Relaxed crystal structures

ZnMo6N6 (Fm-3m), relaxed in r2SCAN:
{"group": "Fm-3m", "cell": {"a": 8.328}, "sites": [["Zn", "4a", 0, 0, 0], ["Mo", "24d", 0, 0.25, 0.25], ["N", "24e", 0.2528, 0, 0]]}

Mo6OsSi (Pm-3), relaxed in r2SCAN:
{"group": "Pm-3", "cell": {"a": 4.935}, "sites": [["Si", "1a", 0, 0, 0], ["Os", "1b", 0.5, 0.5, 0.5], ["Mo", "6f", 0.244, 0, 0.5]]}

TiMoRe2 (Fm-3m), relaxed in r2SCAN:
{"group": "Fm-3m", "cell": {"a": 6.222}, "sites": [["Ti", "4a", 0, 0, 0], ["Mo", "4b", 0.5, 0.5, 0.5], ["Re", "8c", 0.25, 0.25, 0.25]]}

Mo3Re2C (P4132), relaxed in r2SCAN:
{"group": "P4_132", "cell": {"a": 6.901}, "sites": [["Mo", "12d", 0.125, 0.2061, 0.4561], ["Re", "8c", 0.0686, 0.0686, 0.0686], ["C", "4a", 0.375, 0.375, 0.375]]}

Ta3Mo3ReOs (Ia-3), relaxed in r2SCAN:
{"group": "Ia-3", "cell": {"a": 10.135}, "sites": [["Re", "8a", 0, 0, 0], ["Os", "8b", 0.25, 0.25, 0.25], ["Ta", "24d", 0.1267, 0, 0.25], ["Mo", "24d", 0.377, 0, 0.25]]}

WMoO6 (Fm-3m), relaxed in PBEsol:
{"group": "Fm-3m", "cell": {"a": 7.587}, "sites": [["Mo", "4a", 0, 0, 0], ["W", "4b", 0.5, 0.5, 0.5], ["O", "24e", 0.2496, 0, 0]]}

MoRe2Si (Fm-3m), relaxed in PBEsol:
{"group": "Fm-3m", "cell": {"a": 6.079}, "sites": [["Si", "4a", 0, 0, 0], ["Mo", "4b", 0.5, 0.5, 0.5], ["Re", "8c", 0.25, 0.25, 0.25]]}

Mo3Fe2SiC (Fd-3m), relaxed in r2SCAN:
{"group": "Fd-3m", "origin": 2, "cell": {"a": 11.123}, "sites": [["Mo", "48f", 0.321, 0.125, 0.125], ["Fe", "32e", 0.2942, 0.2942, 0.2942], ["Si", "16d", 0.5, 0.5, 0.5], ["C", "16c", 0, 0, 0]]}

Mo3Os2SiC (Fd-3m), relaxed in PBEsol:
{"group": "Fd-3m", "origin": 2, "cell": {"a": 11.343}, "sites": [["Mo", "48f", 0.3173, 0.125, 0.125], ["Os", "32e", 0.2905, 0.2905, 0.2905], ["Si", "16d", 0.5, 0.5, 0.5], ["C", "16c", 0, 0, 0]]}

Mo3Co2BeC (Fd-3m), relaxed in r2SCAN:
{"group": "Fd-3m", "origin": 2, "cell": {"a": 10.93}, "sites": [["Mo", "48f", 0.3264, 0.125, 0.125], ["Co", "32e", 0.2962, 0.2962, 0.2962], ["Be", "16d", 0.5, 0.5, 0.5], ["C", "16c", 0, 0, 0]]}

W3Mo3Co4Be2C2 (F-43m), relaxed in r2SCAN:
{"group": "F-43m", "cell": {"a": 10.929}, "sites": [["W", "24f", 0.2014, 0, 0], ["Mo", "24g", 0.5477, 0.25, 0.25], ["Co", "16e", 0.1709, 0.1709, 0.1709], ["Co", "16e", 0.5788, 0.5788, 0.5788], ["Be", "16e", 0.3751, 0.3751, 0.3751], ["C", "16e", 0.8746, 0.8746, 0.8746]]}

W3Mo3Co4Be2C2 (F-43m), relaxed in PBEsol:
{"group": "F-43m", "cell": {"a": 10.828}, "sites": [["W", "24f", 0.2055, 0, 0], ["Mo", "24g", 0.5445, 0.25, 0.25], ["Co", "16e", 0.1704, 0.1704, 0.1704], ["Co", "16e", 0.579, 0.579, 0.579], ["Be", "16e", 0.375, 0.375, 0.375], ["C", "16e", 0.8747, 0.8747, 0.8747]]}
